Relaxed structures: Fm-3m Co(111) on Im-3m Mo(111)

3 cells of Co(111) on 1 of Mo(111), with [11-2] along [10-1]; the film is strained by +3.8% and +3.8% in the plane and −4.2% along its normal. The learned potential PET-MAD placed the film on the substrate, for up to three pairs of terminations. DFT then relaxed up to 6 Å on each side of the interface, with the rest of the substrate held and the rest of the film rigid, and the same atoms of each slab alone.

The strained slab of Fm-3m Co(111) alone (Co18), relaxed in r2SCAN+rVV10:
18
Lattice="4.4531 0 0 -2.2266 3.8565 0 0 0 23.04" pbc="T T F"
Co 2.967 0.006 6.635
Co 0.741 1.292 6.635
Co -1.486 2.577 6.635
Co 0.001 0.011 8.518
Co 2.227 1.296 8.518
Co 0.001 2.582 8.518
Co 1.487 0.013 10.518
Co -0.74 1.298 10.518
Co 1.487 2.584 10.518
Co 2.971 0.014 12.489
Co 0.745 1.299 12.489
Co -1.482 2.585 12.489
Co 0.003 0.014 14.426
Co 2.229 1.299 14.426
Co 0.003 2.585 14.426
Co 1.487 0.014 16.363
Co -0.74 1.299 16.363
Co 1.487 2.585 16.363
